Relaxed structures from a DFT study of the Si-terminated fluorite CoSi2(111) / 11.4 N atoms per nm² / Si-terminated fluorite CoSi2(111) junction

They can include metastable forms and reference structures, such as a clean host or a free molecule. Learned potentials proposed many of the starting structures, and made any amorphous part.

One of the parted halves (Co23N7Si47), relaxed in r2SCAN with the first 30 atoms held:
77
Lattice="6.5102 0 0 -3.2551 9.3966 0 0 0 41" pbc="T T F"
Si 3.493 1.599 28.61
Si 0.237 3.478 28.61
Si 3.493 5.357 28.61
Si 0.237 7.237 28.61
Si -3.018 9.116 28.61
Co 5.663 1.599 29.377
Co 2.408 3.478 29.377
Co -0.848 5.357 29.377
Co 2.408 7.237 29.377
Co -0.848 9.116 29.377
Si 1.323 1.599 30.144
Si 4.578 3.478 30.144
Si 1.322 5.357 30.144
Si -1.933 7.237 30.144
Si 1.323 9.116 30.144
Si 5.663 1.599 31.679
Si 2.408 3.478 31.679
Si -0.848 5.357 31.679
Si 2.408 7.237 31.679
Si -0.848 9.116 31.679
Co 1.323 1.599 32.446
Co 4.578 3.478 32.446
Co 1.322 5.357 32.446
Co -1.933 7.237 32.446
Co 1.323 9.116 32.446
Si 3.493 1.599 33.213
Si 0.237 3.478 33.213
Si 3.493 5.357 33.213
Si 0.237 7.237 33.213
Si -3.018 9.116 33.213
N 1.77 1.788 18.901
N -1.711 8.238 18.99
Si 1.036 0.383 19.249
N 4.396 3.241 19.312
Si -0.486 7.293 19.396
N -0.29 5.612 19.509
N 5.94 0.547 19.834
Si 2.808 2.653 19.841
N 1.024 7.57 20.102
Si -1.479 4.587 20.248
Si 5.321 2.129 20.335
N 2.036 4.166 20.56
Si 1.144 5.754 20.659
Si 1.506 9.07 20.841
Co 3.574 1.447 21.75
Co 0.116 3.497 21.707
Co 3.402 5.368 21.688
Si 2.414 3.405 22.27
Si -0.89 9.092 22.541
Si -0.928 5.36 22.573
Si 2.481 7.278 22.575
Si 5.704 1.634 22.708
Co 1.26 5.404 23.083
Co 1.36 1.64 23.227
Co 4.532 3.461 23.234
Co -1.917 7.223 23.22
Co 1.406 9.1 23.179
Si 0.253 7.265 24.002
Si -2.962 9.122 24.048
Si 3.512 1.564 24.103
Si 0.233 3.522 24.072
Si 3.435 5.33 24.059
Si 1.329 1.609 25.544
Si 4.564 3.482 25.545
Si 1.31 5.375 25.5
Si -1.931 7.233 25.531
Si 1.342 9.111 25.541
Co 3.501 1.593 26.322
Co 0.238 3.497 26.3
Co 3.473 5.359 26.298
Co 0.242 7.239 26.284
Co -3.004 9.122 26.307
Si 5.675 1.606 27.078
Si 2.405 3.479 27.084
Si -0.858 5.37 27.073
Si 2.41 7.245 27.076
Si -0.84 9.109 27.077

One of the parted halves (Co21Si40), relaxed in r2SCAN with the first 30 atoms held:
61
Lattice="6.5102 0 0 -3.2551 9.3966 0 0 0 41" pbc="T T F"
Si 2.17 0 6.5
Si 5.425 1.879 6.5
Si 2.17 3.759 6.5
Si -1.085 5.638 6.5
Si 2.17 7.517 6.5
Co 0 0 7.267
Co 3.255 1.879 7.267
Co 0 3.759 7.267
Co 3.255 5.638 7.267
Co 0 7.517 7.267
Si 4.34 0 8.034
Si 1.085 1.879 8.034
Si 4.34 3.759 8.034
Si 1.085 5.638 8.034
Si -2.17 7.517 8.034
Si 0 0 9.569
Si 3.255 1.879 9.569
Si 0 3.759 9.569
Si 3.255 5.638 9.569
Si 0 7.517 9.569
Co 4.34 0 10.336
Co 1.085 1.879 10.336
Co 4.34 3.759 10.336
Co 1.085 5.638 10.336
Co -2.17 7.517 10.336
Si 2.17 0 11.103
Si 5.425 1.879 11.103
Si 2.17 3.759 11.103
Si -1.085 5.638 11.103
Si 2.17 7.517 11.103
Si 4.34 3.763 12.642
Si 1.094 5.643 12.643
Si -2.17 7.523 12.642
Si 4.345 0.005 12.654
Si 1.09 1.884 12.655
Co 5.425 1.891 13.4
Co 2.176 3.769 13.407
Co -1.08 5.643 13.389
Co 2.176 7.518 13.408
Co -1.086 9.395 13.401
Si -0.002 0.006 14.174
Si 3.254 1.883 14.173
Si 0.018 3.743 14.187
Si 3.237 5.643 14.191
Si 0.018 7.542 14.187
Si -1.081 5.644 15.565
Si 5.437 1.893 15.703
Si 2.168 3.779 15.713
Si 2.166 7.508 15.712
Si -1.073 9.393 15.704
Co 3.263 1.903 16.462
Co 0.002 3.762 16.497
Co 3.243 5.644 16.511
Co 0.002 7.525 16.498
Co -3.248 9.383 16.464
Si 4.346 0.024 17.078
Si 1.09 1.868 17.076
Si 1.119 5.642 17.231
Si 4.319 3.714 17.264
Si -2.192 7.574 17.269
Co -1.095 5.645 17.718

One of the parted halves (Co23N7Si48), relaxed in r2SCAN with the first 30 atoms held:
78
Lattice="6.5102 0 0 -3.2551 9.3966 0 0 0 41" pbc="T T F"
Si 3.493 1.599 28.61
Si 0.237 3.478 28.61
Si 3.493 5.357 28.61
Si 0.237 7.237 28.61
Si -3.018 9.116 28.61
Co 5.663 1.599 29.377
Co 2.408 3.478 29.377
Co -0.848 5.357 29.377
Co 2.408 7.237 29.377
Co -0.848 9.116 29.377
Si 1.323 1.599 30.144
Si 4.578 3.478 30.144
Si 1.322 5.357 30.144
Si -1.933 7.237 30.144
Si 1.323 9.116 30.144
Si 5.663 1.599 31.679
Si 2.408 3.478 31.679
Si -0.848 5.357 31.679
Si 2.408 7.237 31.679
Si -0.848 9.116 31.679
Co 1.323 1.599 32.446
Co 4.578 3.478 32.446
Co 1.322 5.357 32.446
Co -1.933 7.237 32.446
Co 1.323 9.116 32.446
Si 3.493 1.599 33.213
Si 0.237 3.478 33.213
Si 3.493 5.357 33.213
Si 0.237 7.237 33.213
Si -3.018 9.116 33.213
Si 0.447 0.428 18.324
N 1.354 1.996 18.895
N -1.349 6.146 18.905
N 1.546 4.948 18.955
N -1.243 9.019 19.082
Si -0.579 7.505 19.277
Si 0.893 3.537 19.449
N 5.806 0.493 19.778
N -0.866 3.51 19.771
Si 2.392 1.084 19.879
Si -1.748 5.045 20.046
N 0.986 7.498 19.979
Si 1.929 5.983 20.176
Si 5.194 1.974 20.419
Si 1.535 8.932 20.843
Co 3.492 1.395 21.633
Co 0.121 3.457 21.689
Co 3.423 5.437 21.705
Si 2.392 3.448 21.834
Si -0.883 5.374 22.532
Si 2.484 7.244 22.646
Si -0.896 9.09 22.619
Si 5.708 1.637 22.744
Co 1.392 9.097 23.124
Co 1.403 1.737 23.205
Co 4.426 3.454 23.189
Co 1.339 5.259 23.154
Co -1.895 7.245 23.284
Si 0.284 7.193 23.988
Si -2.963 9.151 24.036
Si 3.507 1.556 24.097
Si 0.148 3.53 24.078
Si 3.497 5.361 24.092
Si 1.328 1.619 25.546
Si 4.542 3.48 25.55
Si 1.325 5.357 25.519
Si 1.334 9.101 25.535
Si -1.924 7.237 25.573
Co 3.5 1.582 26.315
Co 0.215 3.488 26.293
Co 3.483 5.358 26.32
Co 0.257 7.232 26.276
Co -3.01 9.135 26.291
Si 5.666 1.602 27.082
Si 2.392 3.471 27.083
Si -0.844 5.371 27.081
Si 2.418 7.25 27.08
Si -0.841 9.102 27.072

One of the parted halves (Co21Si40, net moment 2.2 μB), relaxed in r2SCAN with the first 30 atoms held:
61
Lattice="6.5102 0 0 -3.2551 9.3966 0 0 0 41" pbc="T T F"
Si 2.17 0 6.5
Si 5.425 1.879 6.5
Si 2.17 3.759 6.5
Si -1.085 5.638 6.5
Si 2.17 7.517 6.5
Co 0 0 7.267
Co 3.255 1.879 7.267
Co 0 3.759 7.267
Co 3.255 5.638 7.267
Co 0 7.517 7.267
Si 4.34 0 8.034
Si 1.085 1.879 8.034
Si 4.34 3.759 8.034
Si 1.085 5.638 8.034
Si -2.17 7.517 8.034
Si 0 0 9.569
Si 3.255 1.879 9.569
Si 0 3.759 9.569
Si 3.255 5.638 9.569
Si 0 7.517 9.569
Co 4.34 0 10.336
Co 1.085 1.879 10.336
Co 4.34 3.759 10.336
Co 1.085 5.638 10.336
Co -2.17 7.517 10.336
Si 2.17 0 11.103
Si 5.425 1.879 11.103
Si 2.17 3.759 11.103
Si -1.085 5.638 11.103
Si 2.17 7.517 11.103
Si 4.335 3.765 12.643
Si 1.097 5.644 12.643
Si -2.176 7.524 12.644
Si 4.344 0.006 12.656
Si 1.089 1.887 12.656
Co 5.422 1.896 13.402
Co 2.174 3.77 13.416
Co -1.076 5.645 13.361
Co 2.173 7.52 13.416
Co -1.088 9.394 13.403
Si 6.505 0.014 14.177
Si 3.249 1.879 14.177
Si 0.009 3.757 14.187
Si 3.255 5.645 14.19
Si 0.009 7.532 14.188
Si -1.085 5.645 15.547
Si 5.422 1.906 15.706
Si 2.167 3.787 15.721
Si 2.167 7.503 15.722
Si -1.088 9.383 15.707
Co 6.49 0.012 16.466
Co 3.234 1.882 16.466
Co -0.015 3.806 16.51
Co 3.308 5.646 16.522
Co -0.014 7.484 16.511
Si 4.32 0.007 17.086
Si 1.065 1.89 17.085
Si 4.3 3.671 17.24
Si 1.182 5.645 17.22
Si -2.21 7.621 17.242
Co -1.086 5.646 17.824
